Relaxed structures: Pnna GeAsSe(001) on C2/c BiVO4(010)

1 cell of GeAsSe(001) on 2 of BiVO4(010), with [100] along [001]; the film is strained by +0.5% and +0.4% in the plane and −0.2% along its normal. The learned potential PET-MAD placed the film on the substrate, for up to three pairs of terminations. DFT then relaxed up to 6 Å on each side of the interface, with the rest of the substrate held and the rest of the film rigid, and the same atoms of each slab alone.

The interface (16 As, 16 Bi, 16 Ge, 64 O, 16 Se and 16 V atoms), relaxed in r2SCAN+rVV10:
144
Lattice="5.1104 0 0 0.0033 10.2354 0 0 0 60.48" pbc="T T F"
O 2.017 1.145 7.649
O 2.018 6.263 7.649
O 0.517 3.979 7.654
O 0.519 9.097 7.654
V 1.276 0.001 8.591
Bi 3.841 2.563 8.625
V 1.277 5.119 8.591
Bi 3.843 7.68 8.625
O 5.075 0.831 9.497
O 2.606 4.291 9.477
O 5.077 5.949 9.497
O 2.608 9.409 9.477
O 2.585 1.801 10.437
O 5.09 3.321 10.43
O 2.587 6.919 10.437
O 5.092 8.439 10.43
Bi 3.835 -0.001 11.334
V 1.279 2.558 11.332
Bi 3.837 5.117 11.334
V 1.281 7.675 11.332
O 0.594 1.327 12.278
O 1.96 3.794 12.272
O 0.595 6.445 12.278
O 1.961 8.912 12.272
O 3.12 1.288 13.38
O 4.547 3.829 13.38
O 3.122 6.406 13.38
O 4.548 8.947 13.38
Bi 1.278 0 14.297
V 3.834 2.559 14.302
Bi 1.279 5.118 14.297
V 3.835 7.677 14.302
O 0 1.835 15.218
O 2.557 3.282 15.218
O 0.002 6.953 15.218
O 2.558 8.4 15.218
O 2.556 0.724 16.256
O 0.001 4.394 16.256
O 2.557 5.841 16.256
O 0.003 9.512 16.256
V 3.833 0 17.173
Bi 1.278 2.559 17.177
V 3.834 5.118 17.173
Bi 1.28 7.677 17.177
O 4.546 1.271 18.094
O 3.121 3.847 18.094
O 4.548 6.388 18.094
O 3.123 8.965 18.094
O 1.991 1.271 19.162
O 0.566 3.847 19.162
O 1.992 6.388 19.162
O 0.568 8.965 19.162
V 1.278 0 20.084
Bi 3.834 2.559 20.079
V 1.279 5.118 20.084
Bi 3.835 7.677 20.079
O 0.001 0.724 21
O 2.556 4.394 21
O 0.002 5.841 21
O 2.558 9.512 21
O 2.555 1.835 22.038
O 0.001 3.282 22.038
O 2.557 6.953 22.038
O 0.003 8.4 22.038
Bi 3.833 0 22.96
V 1.278 2.559 22.955
Bi 3.834 5.118 22.96
V 1.28 7.676 22.955
O 0.565 1.288 23.876
O 1.992 3.83 23.876
O 0.567 6.406 23.876
O 1.993 8.947 23.876
O 3.147 1.327 24.979
O 4.516 3.792 24.991
O 3.15 6.444 24.975
O 4.517 8.911 24.988
Bi 1.284 0.011 25.918
V 3.837 2.554 25.934
Bi 1.284 5.119 25.916
V 3.838 7.671 25.928
O 0.031 1.801 26.821
O 2.541 3.333 26.836
O 0.036 6.921 26.815
O 2.542 8.45 26.831
O 2.548 0.856 27.736
O 2.549 5.968 27.729
O 0.067 4.29 27.789
O 0.071 9.412 27.787
V 3.837 0.008 28.641
V 3.833 5.117 28.639
Bi 1.32 7.699 28.645
Bi 1.321 2.583 28.668
O 4.565 1.126 29.609
O 3.021 3.991 29.572
O 4.569 6.254 29.597
O 3.022 9.1 29.563
Se 2.017 0.903 31.783
Se 0.433 4.202 31.784
As 2.882 6.827 32.011
As 4.682 8.519 32.008
Ge 1.223 2.552 33.264
Ge 4.001 5.116 33.373
Ge 3.562 10.226 33.374
Ge 1.224 7.67 33.644
As 4.635 1.672 34.817
As 2.922 3.435 34.816
Se 0.277 6.052 35.08
Se 2.17 9.29 35.078
Se 2.856 6.106 37.685
Se 4.69 9.253 37.676
As 2.091 1.661 37.886
As 0.357 3.436 37.907
Ge 3.778 7.681 39.179
Ge 0.988 -0.001 39.326
Ge 1.446 5.118 39.332
Ge 3.77 2.548 39.48
As 0.357 6.797 40.767
As 2.09 8.568 40.768
Se 4.695 0.982 40.983
Se 2.857 4.127 40.976
Se 2.144 0.988 43.585
Se 0.307 4.133 43.578
As 2.914 6.787 43.793
As 4.644 8.565 43.802
Ge 1.219 2.559 45.081
Ge 4.01 5.118 45.232
Ge 3.55 10.234 45.24
Ge 1.223 7.667 45.382
As 4.65 1.67 46.67
As 2.913 3.44 46.66
Se 0.302 6.099 46.888
Se 2.138 9.242 46.88
Se 2.874 6.07 49.502
Se 4.666 9.296 49.497
As 2.085 1.689 49.778
As 0.347 3.446 49.778
Ge 3.771 7.687 50.967
Ge 0.966 0.002 51.168
Ge 1.462 5.133 51.176
Ge 3.77 2.569 51.366
As 0.343 6.818 52.57
As 2.087 8.551 52.567
Se 4.693 0.979 52.843
Se 2.851 4.156 52.848

The strained slab of Pnna GeAsSe(001) alone (16 As, 16 Ge and 16 Se atoms), relaxed in r2SCAN+rVV10:
48
Lattice="5.1104 0 0 0.0033 10.2354 0 0 0 34.56" pbc="T T F"
Se 2.116 0.976 6.716
Se 0.277 4.151 6.716
As 2.88 6.816 6.99
As 4.623 8.548 6.994
Ge 1.196 2.565 8.196
Ge 3.501 0.002 8.391
Ge 4 5.131 8.386
Ge 1.198 7.683 8.592
As 4.621 1.687 9.784
As 2.884 3.444 9.784
Se 0.304 6.067 10.059
Se 2.093 9.292 10.063
Se 2.837 6.102 12.681
Se 4.671 9.25 12.673
As 2.072 1.657 12.883
As 0.338 3.433 12.904
Ge 3.759 7.677 14.175
Ge 1.427 5.114 14.329
Ge 0.973 10.231 14.322
Ge 3.752 2.545 14.476
As 0.338 6.793 15.763
As 2.072 8.565 15.764
Se 4.676 0.979 15.979
Se 2.838 4.123 15.973
Se 2.125 0.985 18.581
Se 0.288 4.13 18.574
As 2.895 6.783 18.789
As 4.625 8.562 18.798
Ge 1.2 2.556 20.078
Ge 3.991 5.114 20.228
Ge 3.531 10.231 20.236
Ge 1.204 7.663 20.378
As 4.631 1.666 21.666
As 2.895 3.437 21.657
Se 0.283 6.096 21.884
Se 2.12 9.238 21.876
Se 2.855 6.067 24.498
Se 4.648 9.293 24.493
As 2.066 1.685 24.774
As 0.328 3.443 24.774
Ge 3.752 7.683 25.964
Ge 1.444 5.13 26.172
Ge 0.951 10.234 26.165
Ge 3.752 2.566 26.362
As 0.325 6.815 27.567
As 2.068 8.547 27.563
Se 4.675 0.976 27.839
Se 2.832 4.152 27.844

The interface (16 As, 16 Bi, 16 Ge, 64 O, 16 Se and 16 V atoms), relaxed in r2SCAN+rVV10:
144
Lattice="5.1104 0 0 0.0033 10.2354 0 0 0 60.48" pbc="T T F"
O 2.406 1.825 7.635
O 2.408 6.943 7.635
O 0.123 3.327 7.664
O 0.125 8.445 7.664
V 1.275 2.559 8.59
Bi 3.843 5.098 8.621
V 1.276 7.677 8.59
Bi 3.845 10.215 8.621
O 0.452 1.229 9.476
O 2.111 3.873 9.488
O 0.453 6.346 9.476
O 2.112 8.99 9.488
O 3.075 1.259 10.433
O 4.592 3.86 10.434
O 3.077 6.377 10.433
O 4.594 8.977 10.434
Bi 1.28 0.001 11.336
V 3.83 2.558 11.332
Bi 1.282 5.119 11.336
V 3.832 7.675 11.332
O 5.068 1.871 12.273
O 2.597 3.245 12.278
O 5.07 6.989 12.273
O 2.599 8.363 12.278
O 2.556 0.724 13.364
O 0.001 4.394 13.364
O 2.557 5.841 13.364
O 0.003 9.512 13.364
V 3.833 0 14.28
Bi 1.278 2.559 14.285
V 3.834 5.118 14.28
Bi 1.28 7.677 14.285
O 4.546 1.271 15.202
O 3.121 3.847 15.202
O 4.548 6.388 15.202
O 3.123 8.965 15.202
O 1.991 1.271 16.27
O 0.566 3.847 16.27
O 1.992 6.388 16.27
O 0.568 8.965 16.27
V 1.278 0 17.192
Bi 3.834 2.559 17.187
V 1.279 5.118 17.192
Bi 3.835 7.677 17.187
O 0.001 0.724 18.108
O 2.556 4.394 18.108
O 0.002 5.841 18.108
O 2.558 9.512 18.108
O 2.555 1.835 19.146
O 0.001 3.282 19.146
O 2.557 6.953 19.146
O 0.003 8.4 19.146
Bi 3.833 0 20.068
V 1.278 2.559 20.063
Bi 3.834 5.118 20.068
V 1.28 7.676 20.063
O 0.565 1.288 20.984
O 1.992 3.83 20.984
O 0.567 6.406 20.984
O 1.993 8.947 20.984
O 3.12 1.288 22.052
O 4.547 3.829 22.052
O 3.122 6.406 22.052
O 4.548 8.947 22.052
Bi 1.278 0 22.969
V 3.834 2.559 22.974
Bi 1.279 5.118 22.969
V 3.835 7.677 22.974
O 0 1.835 23.89
O 2.557 3.282 23.89
O 0.002 6.953 23.89
O 2.558 8.4 23.89
O 2.602 0.681 24.989
O 5.071 4.422 24.972
O 2.603 5.806 24.984
O 5.072 9.547 24.977
V 3.842 0.001 25.935
Bi 1.277 2.551 25.916
V 3.843 5.119 25.922
Bi 1.283 7.687 25.915
O 4.595 1.306 26.819
O 3.071 3.828 26.833
O 4.598 6.413 26.819
O 3.075 8.934 26.833
O 0.441 3.814 27.741
O 0.433 8.952 27.745
O 2.119 1.332 27.787
O 2.107 6.468 27.784
V 1.285 5.117 28.632
V 1.292 10.233 28.646
Bi 3.816 2.619 28.664
Bi 3.824 7.694 28.662
O 0.178 0.749 29.617
O 2.438 4.325 29.558
O 0.15 5.835 29.595
O 2.423 9.41 29.574
Se 0.458 3.329 31.775
Se 2.176 6.794 31.782
As 3.009 0.825 32.018
As 4.737 9.295 32.021
Ge 1.317 5.059 33.149
Ge 4.11 2.469 33.455
Ge 3.639 7.649 33.458
Ge 1.322 10.179 33.602
As 2.987 4.204 34.779
As 4.758 5.909 34.779
Se 0.412 1.518 35.114
Se 2.226 8.604 35.114
Se 2.951 1.506 37.702
Se 4.786 8.593 37.693
As 0.453 4.175 37.924
As 2.189 5.95 37.903
Ge 3.875 10.166 39.196
Ge 1.542 2.493 39.349
Ge 1.087 7.612 39.342
Ge 3.868 5.063 39.497
As 0.451 0.815 40.784
As 2.187 9.278 40.785
Se 2.953 3.485 40.993
Se 4.794 6.629 40.999
Se 0.403 3.478 43.595
Se 2.242 6.623 43.602
As 3.008 0.824 43.809
As 4.741 9.281 43.818
Ge 1.316 5.052 45.098
Ge 4.106 2.494 45.248
Ge 3.646 7.612 45.257
Ge 1.32 10.18 45.398
As 3.01 4.171 46.677
As 4.748 5.941 46.687
Se 0.397 1.512 46.904
Se 2.235 8.605 46.897
Se 2.969 1.541 49.519
Se 4.763 8.55 49.514
As 0.444 4.165 49.794
As 2.183 5.923 49.794
Ge 3.868 10.16 50.984
Ge 1.558 2.478 51.193
Ge 1.065 7.609 51.185
Ge 3.868 5.042 51.383
As 0.438 0.793 52.587
As 2.184 9.296 52.584
Se 2.947 3.455 52.865
Se 4.792 6.632 52.86
